Relaxed structures: amorphous SiO2/HfO2 with an oxide layer of 50% La and 50% Yb

Each slab has the added oxide between SiO2 below and HfO2 above. Learned potentials melted, quenched and relaxed it. DFT then relaxed only its middle, for up to 12 steps.

A slab (Hf24La4O108Si24Yb4), relaxed in r2SCAN:
164
Lattice="10.5 0 0 0 10.5 0 0 0 30" pbc="T T F"
O 2.996 5.014 5.393
O 5.246 6.572 5.733
O 5.366 3.873 5.794
Si 4.455 5.193 6.096
O 7.318 8.254 6.328
O 0.257 4.085 6.357
O 7.016 1.911 6.532
Si 1.819 4.564 6.46
O 10.146 8.079 6.682
Si 5.887 7.631 6.818
O 3.101 0.407 6.914
O 2.465 3.141 6.981
Si 5.922 2.995 7.054
O 1.563 6.036 7.124
O 4.772 8.794 7.071
Si 8.675 8.676 7.166
O 8.685 10.321 7.215
O 2.119 8.527 7.5
Si 8.118 1.306 7.566
Si 0.922 7.451 7.563
Si 3.418 9.474 7.647
Si 3.167 1.871 7.662
O 9.255 2.443 7.677
O 4.739 2.2 7.81
Si 10.026 3.853 7.811
O 4.248 5.209 7.754
O 6.521 4.073 8.145
O 9.201 5.213 8.211
O 6.17 6.789 8.192
O 8.483 7.932 8.591
Si 5.619 5.339 8.664
O 7.323 1.287 8.981
O 0.644 3.569 8.964
O 2.486 1.594 9.117
Si 9.276 6.598 9.11
O 0.328 7.123 9.056
O 3.622 9.763 9.25
Si 2.902 0.388 10.161
O 9.54 0.588 10.201
O 5.462 5.3 10.26
Si 7.958 0.912 10.415
Si 0.856 3.586 10.581
O 2.219 4.471 10.74
O 8.933 6.45 10.695
O 5.961 7.807 10.736
O 1.538 10.294 10.825
O 7.214 10.12 10.988
Si 0.224 0.605 11.329
O 3.948 0.852 11.295
Si 5.174 6.513 11.316
O 0.771 2.166 11.368
O 10.245 4.434 11.45
O 3.561 6.709 11.359
O 7.808 2.107 11.496
O 1.012 6.734 11.592
Si 2.31 5.777 11.701
Si 10.071 6.022 11.792
Si 6.503 8.918 11.77
O 10.109 0.029 12.708
O 3.463 2.928 12.65
O 5.297 9.432 12.679
Si 4.201 1.48 12.761
O 5.656 6.3 12.822
O 7.7 8.356 12.789
Si 7.311 2.299 13.034
O 5.76 1.817 13.13
O 2.24 5.204 13.245
O 9.635 6.338 13.305
O 7.677 3.778 13.539
Yb 7.532 5.884 13.624
Si 3.041 3.898 13.863
Hf 8.617 9.73 13.907
O 3.547 0.66 14.016
O 8.122 1.254 14.045
O 4.336 4.454 14.608
La 4.719 8.673 14.645
O 2.092 3.049 14.889
La 10.126 2.812 15.003
O 9.658 8.787 15.283
O 6.995 9.568 15.254
Yb 0.309 6.861 15.375
O 7.452 6.426 15.628
O 2.207 8.062 15.586
O 9.795 5.04 15.756
Hf 2.921 1.18 15.879
O 0.897 0.939 16.039
O 8.316 2.901 16.315
O 4.458 6.718 16.273
O 4.232 10.148 16.38
La 6.707 1.27 16.459
O 4.255 2.459 16.472
Hf 4.228 4.593 16.559
O 2.168 5.693 16.665
Si 2.932 7.124 16.715
Hf 8.037 4.86 16.844
Yb 7.843 8.288 16.873
O 6.092 4.216 17.175
Yb 0.244 9.882 17.32
O 10.386 7.656 17.475
O 8.54 10.352 17.57
O 3.068 7.911 18.146
O 8.075 6.556 18.211
O 6.124 8.649 18.161
O 2.532 0.228 18.367
O 9.414 4.398 18.412
Hf 4.447 9.747 18.423
O 5.377 0.961 18.549
O 3.729 4.082 18.477
Hf 10.077 6.201 18.882
O 7.416 2.272 18.981
Hf 5.418 3.003 19.063
O 10.457 0.405 19.161
Hf 8.542 0.536 19.591
O 1.404 5.853 19.707
O 6.486 4.538 19.869
Hf 1.686 0.535 20.136
O 1.526 2.523 20.105
Hf 8.312 3.85 20.097
Hf 2.63 4.113 20.145
La 6.778 7.353 20.112
Hf 2.637 7.541 20.149
O 8.374 9.209 20.277
O 1.354 9.002 20.355
O 4.177 9.012 20.375
O 4.204 2.633 20.576
O 9.11 5.797 20.584
O 3.875 5.886 20.641
O 9.248 2.19 20.666
O 2.72 0.539 22.22
O 7.971 0.539 22.209
O 2.721 4.018 22.218
O 7.971 4.017 22.211
O 2.733 7.528 22.215
O 7.984 7.528 22.206
O 0.001 0.53 22.416
O 5.249 0.53 22.415
O 0.001 4.023 22.416
O 5.25 4.023 22.415
O 0.011 7.526 22.406
O 5.26 7.527 22.403
Hf 4.133 2.277 22.706
Hf 9.384 2.276 22.699
Hf 4.145 5.776 22.697
Hf 9.397 5.774 22.693
Hf 4.144 9.277 22.699
Hf 9.397 9.277 22.691
Hf 1.474 0.527 23.807
Hf 6.728 0.528 23.798
Hf 1.476 4.023 23.806
Hf 6.728 4.023 23.799
Hf 1.482 7.525 23.8
Hf 6.734 7.526 23.791
O 0.327 2.276 24.229
O 2.77 2.279 24.188
O 5.579 2.277 24.228
O 8.021 2.277 24.178
O 0.338 5.779 24.224
O 2.779 5.775 24.17
O 5.589 5.781 24.219
O 8.029 5.775 24.161
O 0.337 9.273 24.222
O 2.778 9.279 24.171
O 5.59 9.274 24.221
O 8.029 9.279 24.16

A slab (Hf24La4O108Si24Yb4), relaxed in r2SCAN:
164
Lattice="10.5 0 0 0 10.5 0 0 0 29" pbc="T T F"
O 10.183 8.895 5.078
O 0.717 1.18 5.302
O 9.416 6.224 5.35
O 10.373 3.712 5.427
O 7.665 4.291 5.699
O 4.187 0.811 5.796
O 5.076 3.48 5.841
Si 9.2 7.764 5.844
Si 0.645 10.102 5.774
O 7.568 8.087 5.898
O 2.205 9.547 5.929
O 2.51 2.918 5.978
Si 9.216 4.729 6.003
Si 0.905 2.618 6.104
O 4.89 8.663 6.251
Si 3.995 2.358 6.37
Si 6.223 4.49 6.447
O 5.842 6.102 6.409
Si 3.746 9.859 6.47
Si 6.169 7.696 6.707
O 10.27 10.38 7.107
O 9.73 7.758 7.379
O 9.373 4.705 7.633
O 0.59 2.769 7.724
O 4.166 2.169 7.991
O 6.368 3.982 7.975
Si 9.988 9.17 8.121
O 3.679 10.112 8.09
O 6.127 0.39 8.272
O 6.428 7.874 8.331
Si 10.389 3.931 8.646
O 0.977 9.071 8.741
Si 4.596 0.791 8.753
O 8.571 9.499 8.798
O 1.043 4.951 9.131
Si 7.428 0.079 9.298
Si 5.875 4.242 9.492
O 5.742 5.819 9.53
Si 6.668 7.082 9.746
O 8.144 1.453 9.755
O 9.643 3.471 9.944
O 4.398 3.781 10.01
O 8.275 6.772 9.968
Si 1.245 8.509 10.236
O 4.387 0.858 10.33
O 1.95 7.053 10.287
O 7.002 3.661 10.491
Si 1.298 5.608 10.562
Si 8.366 2.794 10.673
O 6.874 9.944 10.687
O 10.244 8.344 10.893
O 2.126 9.498 11.112
Si 9.28 7.079 11.196
O 6.175 7.518 11.238
Si 3.763 4.035 11.489
O 2.206 4.644 11.484
O 10.398 5.863 11.46
Si 4.423 1.201 11.911
O 3.584 2.551 12.151
O 8.851 2.693 12.177
Si 6.976 10.418 12.25
O 5.972 1.202 12.399
O 4.65 4.983 12.367
O 8.414 7.316 12.554
Si 6.784 7.627 12.737
Si 2.304 9.7 12.717
O 3.72 0.039 12.808
O 8.431 0.039 12.802
O 6.294 9.178 13.137
O 1.003 10.45 13.272
Yb 9.945 1.333 13.38
O 2.57 8.443 13.672
La 0.511 5.015 14.039
O 6.232 6.838 14.001
Yb 4.823 5.211 14.409
O 0.669 2.844 14.53
Yb 4.521 9.014 14.721
O 4.673 2.932 15.005
O 2.769 4.916 15.134
O 9.3 4.69 15.376
La 0.414 9.059 15.393
O 9.848 0.806 15.454
O 8.744 8.484 15.534
O 3.954 7.088 15.571
O 3.479 0.114 15.718
O 1.138 6.779 15.711
Yb 2.737 2.641 15.901
O 6.139 4.92 16.013
O 7.815 2.317 16.075
Si 2.644 6.295 16.063
Hf 9.812 2.838 16.254
La 7.888 6.442 16.313
Hf 6.016 2.999 16.443
O 5.691 9.396 16.514
O 1.076 3.862 16.819
La 7.986 10.359 16.841
O 3.824 3.587 17.553
Hf 4.27 10.347 17.568
O 2.725 6.148 17.735
O 10.104 9.391 17.727
O 5.757 1.342 17.758
O 2.44 9.153 17.799
O 2.577 1.346 17.888
O 10.083 1.52 17.909
O 9.725 6.721 17.915
O 6.122 6.674 18.017
O 9.394 4.039 18.191
Hf 0.584 5.246 18.208
O 6.408 3.9 18.339
Hf 1.03 0.029 18.496
Hf 4.779 5.186 18.451
O 7.817 9.086 18.94
O 4.54 9.039 19.2
Hf 2.674 7.906 19.446
Hf 9.606 8.025 19.398
Hf 9.817 2.644 19.526
Hf 2.844 2.713 19.464
Hf 6.288 7.937 19.5
Hf 6.046 2.401 19.554
O 1.128 3.858 19.563
O 1.016 6.599 19.824
O 7.958 1.749 19.902
O 4.339 6.589 19.94
O 0.982 9.118 19.898
O 4.347 1.317 19.969
O 0.99 1.386 20.026
O 4.448 3.893 19.964
O 7.998 6.817 20.06
O 2.7 2.579 21.61
O 6.199 2.576 21.61
O 9.706 2.581 21.611
O 2.699 7.829 21.608
O 6.203 7.825 21.606
O 9.71 7.831 21.609
O 6.2 0.049 21.803
O 2.701 0.052 21.809
O 9.702 0.052 21.808
O 2.697 5.301 21.806
O 6.199 5.299 21.803
O 9.7 5.302 21.803
Hf 0.951 1.167 22.096
Hf 4.45 1.165 22.095
Hf 7.95 1.163 22.095
Hf 0.949 6.418 22.092
Hf 4.447 6.413 22.088
Hf 7.949 6.414 22.09
Hf 2.696 3.829 23.195
Hf 6.197 3.827 23.195
Hf 9.7 3.83 23.195
Hf 2.701 9.077 23.195
Hf 6.2 9.075 23.193
Hf 9.703 9.079 23.197
O 0.95 2.537 23.568
O 4.448 2.532 23.568
O 7.946 2.532 23.566
O 0.946 4.979 23.622
O 4.448 4.973 23.616
O 7.948 4.974 23.617
O 0.95 7.785 23.569
O 4.451 7.78 23.562
O 7.951 7.782 23.562
O 0.952 10.227 23.625
O 4.452 10.222 23.62
O 7.948 10.224 23.621

A slab (Hf24La4O108Si24Yb4), relaxed in r2SCAN:
164
Lattice="10.5 0 0 0 10.5 0 0 0 29" pbc="T T F"
O 1.71 0.561 5.121
O 2.025 3.406 5.248
O 2.77 6.049 5.511
O 9.518 6.581 5.501
O 8.828 3.955 5.56
O 4.935 7.755 5.624
O 2.35 8.626 5.629
O 10.242 9.147 5.595
Si 1.447 2 5.842
O 10.325 1.927 5.965
Si 1.227 9.735 5.964
O 7.623 1.511 6.069
Si 3.375 7.465 6.079
Si 2.111 4.739 6.225
O 7.717 8.217 6.175
Si 8.882 2.516 6.337
Si 9.522 5.212 6.343
Si 9.323 7.994 6.283
Si 6.15 8.318 6.595
O 0.576 4.932 6.723
O 5.924 9.937 6.688
Si 6.875 0.625 7.236
O 2.175 1.933 7.299
O 3.033 4.495 7.52
O 1.116 10.161 7.554
O 8.635 5.38 7.711
O 3.365 7.484 7.705
O 9.944 7.774 7.789
O 8.842 2.826 7.934
O 5.944 7.46 7.975
O 8.086 10.448 8.081
O 5.98 1.523 8.228
Si 1.67 0.915 8.451
Si 8.258 4.146 8.686
Si 4.543 7.228 8.794
O 6.67 3.954 8.909
Si 3.458 4.511 9.096
O 2.944 0.361 9.158
O 0.215 1.248 9.16
Si 9.239 0.445 9.281
Si 9.511 7.967 9.302
O 4.22 3.166 9.503
O 4.408 5.804 9.475
Si 5.698 2.408 9.594
O 4.444 8.614 9.74
O 9.788 9.43 9.798
O 9.175 4.026 10.056
O 2.151 4.81 10.069
Si 4.051 10.191 10.113
O 5.162 0.822 10.338
O 8.953 6.959 10.323
O 8.546 0.926 10.622
O 6.426 2.784 11.036
Si 9.723 3.719 11.527
O 3.091 10.08 11.453
Si 1.834 5.143 11.635
O 0.194 5.03 11.858
O 10.472 2.457 12.202
O 2.225 6.58 12.289
Yb 9.046 0.013 12.475
Si 7.017 2.919 12.476
O 8.376 3.984 12.531
O 2.65 4.086 12.558
La 8.701 6.785 12.718
O 5.309 9.63 12.681
O 6.156 6.886 12.818
O 10.354 8.514 12.755
Si 3.793 10.161 12.88
O 7.695 1.63 13.217
O 7.689 8.942 13.185
Si 6.15 8.421 13.324
O 5.953 3.55 13.525
O 3.694 1.091 13.604
Yb 1.887 2.397 13.55
Hf 1.353 7.689 13.771
O 3.033 9.071 13.806
La 4.314 5.346 13.953
O 10.317 0.592 14.203
Yb 9.113 2.817 14.648
O 10.438 6.509 14.65
O 5.497 8.279 14.863
O 0.618 3.228 14.998
O 3.283 3.213 15.144
O 2.868 6.908 15.091
La 5.336 2.078 15.275
O 8.122 7.176 15.517
O 1.266 9.03 15.466
Si 0.352 10.391 15.549
O 8.818 4.655 15.626
Hf 3.431 8.728 15.837
Si 9.377 6.131 15.872
O 7.871 1.6 15.961
O 5.343 4.682 16.059
O 1.337 0.954 16.331
O 4.726 10.341 16.326
Hf 6.62 7.899 16.504
Yb 1.846 3.251 16.662
O 9.729 10.022 16.694
O 4.441 7.479 17.176
O 9.916 6.483 17.381
Hf 8.177 0.613 17.569
Hf 4.889 5.409 17.75
O 6.639 6.563 17.945
O 7.257 9.188 17.892
O 2.74 9.655 17.858
O 6.231 1.455 17.966
O 9.899 1.63 17.996
O 3.082 1.898 18.017
O 3.018 4.756 17.994
Hf 0.961 0.179 18.262
Hf 4.48 0.334 18.296
O 0.371 8.932 18.981
O 1.125 3.583 19.104
O 5.085 3.957 19.194
Hf 9.977 7.211 19.23
La 2.868 7.748 19.238
O 8.197 3.795 19.317
O 4.936 9.275 19.445
Hf 3.118 3.191 19.507
Hf 6.585 2.666 19.578
Hf 9.886 2.794 19.581
Hf 6.364 7.84 19.551
O 8.145 1.243 19.891
O 4.822 6.582 19.913
O 1.093 1.131 19.983
O 4.632 1.543 20.026
O 1.079 6.413 19.982
O 8.164 6.939 20.015
O 2.921 2.528 21.611
O 6.421 2.535 21.616
O 9.914 2.532 21.605
O 2.929 7.776 21.607
O 6.436 7.783 21.61
O 9.919 7.778 21.601
O 2.928 0.001 21.799
O 6.426 0.005 21.806
O 9.922 0.004 21.795
O 2.926 5.249 21.807
O 9.924 5.249 21.803
O 6.425 5.255 21.813
Hf 1.173 1.116 22.084
Hf 4.676 1.119 22.097
Hf 8.174 1.123 22.09
Hf 1.175 6.362 22.088
Hf 4.676 6.367 22.096
Hf 8.178 6.371 22.092
Hf 2.921 3.778 23.199
Hf 6.423 3.785 23.203
Hf 9.921 3.779 23.195
Hf 2.927 9.03 23.189
Hf 6.431 9.033 23.195
Hf 9.926 9.031 23.185
O 1.166 2.482 23.56
O 4.668 2.485 23.573
O 8.174 2.49 23.569
O 1.173 4.926 23.622
O 4.67 4.928 23.627
O 8.175 4.933 23.624
O 1.175 7.735 23.555
O 4.681 7.735 23.565
O 8.185 7.739 23.567
O 1.177 10.176 23.61
O 4.676 10.176 23.619
O 8.178 10.183 23.617

A slab (Hf24La4O108Si24Yb4), relaxed in r2SCAN:
164
Lattice="10.5 0 0 0 10.5 0 0 0 30" pbc="T T F"
O 8.546 9.016 5.487
O 9.991 1.163 5.684
O 8.214 6.169 5.717
O 1.482 3.083 6.112
O 9.409 3.753 6.13
Si 9.007 10.452 6.239
O 6.736 4.058 6.313
Si 7.879 7.685 6.251
O 2.165 5.665 6.396
O 6.249 7.796 6.406
O 7.59 0.715 6.455
Si 10.462 2.546 6.473
Si 8.198 4.75 6.56
O 4.088 3.887 6.733
O 3.49 7.952 6.699
Si 2.477 4.132 6.88
O 5.176 10.099 6.922
Si 4.969 8.501 7.144
Si 2.273 7.023 7.294
O 0.841 7.789 7.343
Si 5.566 3.624 7.361
Si 6.334 0.602 7.474
O 9.816 9.944 7.564
O 5.664 2.043 7.674
O 8.616 7.689 7.688
O 10.492 2.224 8.056
Si 10.016 8.405 8.065
O 8.33 4.993 8.177
O 2.137 4.033 8.465
O 4.992 8.235 8.733
O 6.987 0.029 8.839
O 5.89 4.426 8.76
O 2.608 6.528 8.819
Si 7.31 4.896 9.441
Si 1.828 5.238 9.499
Si 0.033 1.57 9.556
O 9.889 7.959 9.651
O 1.244 0.539 9.816
O 9.197 0.76 9.911
O 0.217 5.344 9.885
O 7.401 6.456 10.001
O 2.895 9.056 9.992
Si 7.788 0.101 10.222
Si 4.445 8.636 10.204
O 8.237 4.057 10.505
Si 8.459 7.61 10.498
O 0.116 2.834 10.565
O 7.758 9.039 10.659
Si 9.849 4.21 10.888
O 5.12 9.919 10.914
Si 1.861 9.952 10.885
O 2.394 5.225 11.021
O 4.676 7.322 11.105
O 7.108 0.897 11.438
O 0.894 8.956 11.64
O 3.021 2.793 11.835
Yb 0.556 6.964 11.892
O 2.702 0.239 12.009
O 8.978 7.274 11.998
Si 5.865 0.137 12.191
Si 3.171 4.338 12.16
O 4.69 4.889 12.193
O 10.13 4.805 12.34
Si 4.913 6.525 12.493
Si 3.338 1.481 12.75
O 4.965 1.376 12.787
O 6.312 6.612 13.182
O 3.605 6.973 13.401
O 6.177 9.623 13.35
O 10.441 1.576 13.634
O 2.5 4.647 13.597
Yb 7.631 8.168 13.702
O 1.008 6.682 13.97
O 9.051 9.721 14.232
O 2.914 1.574 14.293
O 7.829 1.675 14.302
Si 2.518 6.159 14.291
Si 9.194 0.842 14.422
Yb 10.147 4.925 14.624
La 6.382 3.326 14.78
O 8.21 4.52 15.229
Hf 1.116 1.863 15.284
O 0.913 3.717 15.721
O 7.967 7.457 15.655
O 2.921 6.026 15.83
O 9.916 0.874 15.959
O 4.751 8.578 15.954
O 5.958 5.494 16.344
La 4.363 0.252 16.364
O 10.029 5.963 16.515
La 9.705 8.88 16.534
O 5.929 2.004 16.555
O 2.191 1.297 16.83
Hf 7.955 5.78 16.814
Hf 4.569 6.891 16.783
O 1.321 8.667 17.028
La 1.465 5.114 17.774
Yb 7.094 1.759 18.332
O 8.15 3.786 18.252
O 3.11 7.07 18.415
O 8.315 7.251 18.381
O 5.641 7.357 18.395
O 8.449 10.213 18.386
O 5.87 10.378 18.381
O 3.21 3.469 18.45
O 3.315 10.439 18.583
Hf 2.028 1.808 18.76
O 0.471 3 18.889
Hf 1.917 8.911 18.865
Hf 6.91 8.764 18.97
O 0.819 0.246 19.286
O 0.014 5.452 19.519
O 0.157 8.433 19.73
Hf 9.32 3.72 19.848
O 5.573 1.976 19.855
O 5.469 5.239 19.878
Hf 4.593 0.124 20.115
Hf 4.343 3.695 20.101
Hf 4.376 6.911 20.089
Hf 9.364 6.908 20.102
Hf 9.561 10.374 20.059
O 8.611 1.737 20.302
O 5.583 8.824 20.446
O 3.063 1.724 20.55
O 3.045 5.308 20.598
O 8.248 5.289 20.639
O 3.037 8.719 20.577
O 8.247 8.784 20.581
O 4.222 0.016 22.191
O 9.474 0.018 22.199
O 4.221 3.52 22.192
O 9.471 3.521 22.199
O 4.223 7.018 22.191
O 9.474 7.017 22.198
O 1.695 0.023 22.39
O 6.947 0.025 22.39
O 1.693 3.522 22.387
O 6.946 3.524 22.39
O 1.696 7.022 22.389
O 6.947 7.024 22.392
Hf 2.809 1.774 22.675
Hf 8.061 1.774 22.682
Hf 2.81 5.272 22.675
Hf 8.061 5.273 22.684
Hf 2.811 8.772 22.676
Hf 8.062 8.774 22.683
Hf 0.226 0.022 23.782
Hf 5.473 0.022 23.776
Hf 0.226 3.522 23.781
Hf 5.474 3.522 23.776
Hf 0.226 7.022 23.781
Hf 5.474 7.022 23.777
O 4.179 1.771 24.146
O 4.181 5.274 24.147
O 4.181 8.77 24.148
O 1.372 1.773 24.203
O 6.62 1.773 24.204
O 9.431 1.774 24.155
O 1.374 5.271 24.202
O 6.621 5.272 24.204
O 9.431 5.274 24.157
O 1.373 8.774 24.202
O 6.62 8.775 24.203
O 9.432 8.77 24.156

A slab (Hf24La4O108Si24Yb4), relaxed in r2SCAN:
164
Lattice="10.5 0 0 0 10.5 0 0 0 30" pbc="T T F"
O 1.194 2.421 5.464
O 9.444 0.815 5.824
O 1.853 4.984 5.847
O 3.773 2.955 5.889
O 1.628 7.661 5.942
O 5.391 8.342 6.098
O 7.312 9.922 6.123
O 5.031 0.62 6.238
Si 2.246 3.444 6.182
O 3.962 6.274 6.168
O 1.341 10.381 6.243
Si 0.433 1.247 6.286
O 9.752 8.802 6.412
Si 2.404 6.354 6.537
O 6.418 5.698 6.669
Si 0.856 8.887 6.68
Si 5.823 9.786 6.712
Si 8.786 10.09 6.675
Si 4.861 2.137 6.796
O 6.269 3.005 6.808
Si 5.295 6.881 6.812
Si 6.443 4.4 7.661
O 0.125 1.775 7.789
O 2.088 3.343 7.781
O 2.34 6.485 8.166
O 4.353 1.982 8.348
O 1.108 8.76 8.278
O 5.719 9.681 8.34
O 8.699 10.322 8.291
O 5.27 7.155 8.414
O 5.158 4.375 8.657
O 7.704 4.504 8.692
Si 0.986 2.712 8.769
Si 1.553 7.498 9.179
Si 5.941 8.342 9.269
O 0.121 3.906 9.416
Si 4.722 3.06 9.55
O 7.521 8.324 9.597
Si 8.946 4.055 9.745
O 0.395 6.61 9.799
Si 8.411 9.716 9.778
O 1.555 2.119 10.177
O 2.476 8.15 10.308
O 8.517 2.635 10.372
O 7.416 0.262 10.547
O 5.924 2.476 10.479
O 3.586 3.513 10.613
O 5.112 8.419 10.647
O 9.73 9.478 10.633
O 9.154 5.146 10.947
Si 7.294 1.788 11.053
Si 0.162 5.756 11.158
Si 2.16 3.146 11.343
Si 3.69 8.227 11.32
O 1.354 4.626 11.576
O 0.348 6.816 12.351
O 3.612 7.016 12.453
O 3.355 9.378 12.458
La 0.281 9.344 12.563
O 7.373 1.848 12.675
O 2.22 2.447 12.772
Si 3.618 8.207 13.644
O 10.445 0.858 13.756
Yb 1.602 5.804 13.81
O 8.87 9.045 13.854
La 6.672 3.574 14.272
Yb 8.366 0.66 14.428
O 0.398 4.162 14.425
O 8.266 5.035 14.392
O 3.452 5.086 14.427
O 2.174 8.015 14.424
O 4.917 8.322 14.484
Hf 1.519 1.811 14.621
Si 9.692 5.04 15.132
O 10.29 6.556 15.141
O 2.29 10.489 15.135
O 6.123 1.256 15.471
O 8.505 2.438 15.624
O 3.27 2.654 15.615
Hf 9.096 8.264 15.654
Si 3.65 4.275 15.786
Si 1.907 9.055 15.793
O 5.282 4.047 16.071
O 0.348 8.998 16.11
O 8.171 10.021 16.236
O 0.514 2.1 16.295
La 5.656 9.384 16.322
Si 9.664 2.845 16.705
O 9.568 4.496 16.689
O 7.652 7.53 16.828
Hf 5.007 2.117 16.919
O 2.844 8.368 16.912
O 2.918 4.843 17.079
O 4.28 0.359 17.414
O 9.27 2.564 18.26
O 6.463 2.459 18.461
La 8.009 0.536 18.555
O 3.946 2.698 18.581
O 6.316 9.28 18.627
O 6.394 5.844 18.726
O 1.211 9.571 18.729
O 1.211 5.947 18.752
Hf 7.54 7.562 18.826
Hf 2.31 7.755 18.817
O 1.473 2.615 18.881
Yb 2.691 0.73 18.95
Hf 2.668 4.325 19.03
Yb 7.922 4.281 18.974
O 8.93 6.221 19.281
O 3.645 6.324 19.38
O 8.957 8.913 19.379
O 3.617 8.967 19.672
Hf 5.295 2.487 20.244
O 9.466 0.833 20.267
Hf 0.112 2.467 20.293
Hf 0.054 5.814 20.341
Hf 0.076 9.624 20.335
O 4.175 0.85 20.444
O 9.429 4.067 20.441
Hf 5.278 5.813 20.358
Hf 5.308 9.642 20.37
O 4.116 4.145 20.527
O 6.649 0.741 20.719
O 1.079 7.723 20.694
O 6.37 7.693 20.721
O 1.405 0.731 20.826
O 6.643 4.166 20.753
O 1.424 4.297 20.807
O 0.189 2.481 22.428
O 5.439 2.48 22.43
O 0.188 5.983 22.427
O 5.438 5.983 22.428
O 0.188 9.483 22.426
O 5.438 9.48 22.427
O 2.717 2.474 22.624
O 7.966 2.475 22.625
O 2.716 5.972 22.623
O 7.967 5.973 22.626
O 2.716 9.474 22.624
O 7.966 9.474 22.623
Hf 1.603 0.724 22.913
Hf 6.853 0.723 22.912
Hf 1.604 4.224 22.912
Hf 6.854 4.225 22.913
Hf 1.604 7.724 22.91
Hf 6.854 7.724 22.912
Hf 4.189 2.473 24.014
Hf 9.44 2.474 24.014
Hf 4.189 5.973 24.013
Hf 9.44 5.974 24.012
Hf 4.19 9.472 24.012
Hf 9.44 9.474 24.012
O 0.235 0.729 24.386
O 3.044 0.723 24.438
O 5.485 0.726 24.384
O 8.294 0.724 24.436
O 0.235 4.229 24.382
O 3.043 4.223 24.438
O 5.484 4.228 24.385
O 8.294 4.224 24.441
O 0.235 7.729 24.383
O 3.044 7.722 24.436
O 5.485 7.728 24.385
O 8.295 7.724 24.438

A slab (Hf24La4O108Si24Yb4), relaxed in r2SCAN:
164
Lattice="10.5 0 0 0 10.5 0 0 0 29" pbc="T T F"
O 4.05 3.231 5.052
O 6.595 4.036 5.125
O 1.349 4.02 5.305
O 7.47 6.649 5.315
O 6.12 1.372 5.462
O 3.249 5.728 5.535
O 5.039 7.69 5.47
Si 5.555 2.891 5.637
O 9.084 4.483 5.723
O 6.96 9.418 5.672
Si 2.902 4.169 5.785
Si 7.578 5.099 5.889
Si 6.583 7.89 5.951
O 8.576 0.774 6.143
Si 0.034 3.964 6.289
Si 3.808 7.034 6.299
Si 7.029 0.372 6.398
O 2.605 8.134 6.409
O 0.534 10.145 6.641
O 0.008 2.388 6.677
Si 9.966 0.881 6.953
O 5.448 2.96 7.243
Si 1.488 8.949 7.295
O 2.979 3.756 7.376
O 6.995 5.216 7.424
O 0.316 5.029 7.48
O 6.71 7.757 7.576
O 4.504 6.445 7.673
O 0.514 7.755 7.85
O 6.599 0.377 8.022
Si 6.077 6.374 8.143
Si 4.164 3.02 8.2
O 2.411 9.719 8.38
O 9.461 0.794 8.483
Si 0.559 6.25 8.491
O 3.743 1.508 8.608
Si 7.903 0.308 9.088
Si 2.806 0.383 9.424
O 4.707 3.987 9.38
O 1.805 5.974 9.475
O 9.761 6.404 9.493
O 6.489 6.7 9.717
O 7.821 9.286 9.664
O 1.763 1.368 10.218
O 7.452 1.36 10.219
Si 7.169 8.028 10.517
O 3.142 9.839 10.682
O 0.648 8.362 10.815
Si 9.988 7.159 10.907
Si 4.599 3.969 10.98
O 2.995 3.523 11.169
O 8.488 7.545 11.393
O 5.799 3.059 11.541
Yb 2.189 5.681 11.51
Si 2.053 8.894 11.526
Si 7.104 2.04 11.636
Si 2.11 2.192 11.592
O 6.075 8.441 11.621
O 4.473 5.391 11.691
O 8.454 2.879 12.009
O 0.082 6.126 12.019
O 0.689 2.84 12.073
O 2.905 7.636 12.079
O 3.029 1.502 12.688
O 1.538 9.85 12.732
O 6.652 1.027 12.772
Si 9.79 2.427 12.808
O 9.745 0.797 12.989
La 5.15 7.068 13.112
Yb 4.754 0.511 13.389
Si 0.345 10.285 13.723
O 1.969 5.382 13.759
O 9.733 3.25 14.213
La 10.089 5.604 14.241
O 10.196 8.959 14.343
O 4.704 9.115 14.372
O 0.846 0.809 14.883
O 5.981 5.272 14.929
O 4.563 1.753 15.057
Si 2.605 5.437 15.236
O 3.622 6.739 15.4
Hf 5.357 3.556 15.634
O 3.302 4.017 15.581
O 8.695 6.691 15.684
Yb 2.479 1.716 15.83
La 9.263 1.702 16.065
Hf 3.963 8.592 16.103
O 1.344 5.847 16.233
Yb 9.389 8.583 16.225
O 7.077 2.745 16.265
O 7.903 10.064 16.292
O 2.653 10.011 16.45
O 1.012 2.833 16.971
La 6.872 6.201 17.126
O 5.509 8.478 17.349
O 5.291 4.144 17.611
O 0.017 0.366 17.717
O 0.405 8.095 17.86
O 5.598 1.06 17.999
O 8.158 4.391 18.006
O 2.968 7.955 17.989
O 8.144 8.116 18.064
Hf 6.966 9.931 18.095
O 8.15 1.211 18.217
O 2.631 1.406 18.156
Hf 1.685 6.353 18.188
Hf 6.818 2.773 18.343
O 2.465 4.413 18.329
Hf 1.605 9.778 18.274
Si 1.709 2.863 18.506
O 5.325 6.276 19.238
O 0.126 6.065 19.319
O 0.249 2.807 19.383
Hf 4.265 1.048 19.527
Hf 4.21 4.549 19.489
Hf 4.38 8.013 19.524
Hf 9.47 7.975 19.543
Hf 9.617 0.899 19.553
Hf 9.307 4.528 19.594
O 5.441 9.707 19.673
O 5.347 2.853 19.811
O 0.237 9.694 19.9
O 2.919 9.842 19.88
O 8.19 9.811 19.915
O 2.803 2.795 20.013
O 2.88 6.339 19.971
O 8.252 6.277 20.043
O 8.153 2.836 20.052
O 4.048 1.043 21.632
O 9.297 1.044 21.625
O 4.046 4.54 21.633
O 9.295 4.541 21.628
O 4.043 8.038 21.626
O 9.293 8.039 21.621
O 1.518 1.043 21.826
O 6.765 1.039 21.823
O 1.516 4.541 21.827
O 6.765 4.538 21.825
O 1.512 8.041 21.816
O 6.763 8.04 21.815
Hf 2.632 2.792 22.117
Hf 7.881 2.79 22.11
Hf 2.629 6.292 22.11
Hf 7.879 6.29 22.104
Hf 2.629 9.79 22.108
Hf 7.879 9.789 22.102
Hf 0.043 1.039 23.213
Hf 5.294 1.037 23.217
Hf 0.04 4.54 23.216
Hf 5.293 4.539 23.218
Hf 0.04 8.04 23.208
Hf 5.292 8.038 23.21
O 1.186 2.791 23.64
O 3.995 2.793 23.596
O 6.438 2.787 23.637
O 9.244 2.792 23.587
O 1.185 6.293 23.634
O 3.994 6.293 23.588
O 6.437 6.291 23.632
O 9.242 6.295 23.584
O 1.187 9.787 23.633
O 3.995 9.788 23.583
O 6.439 9.786 23.633
O 9.244 9.791 23.578
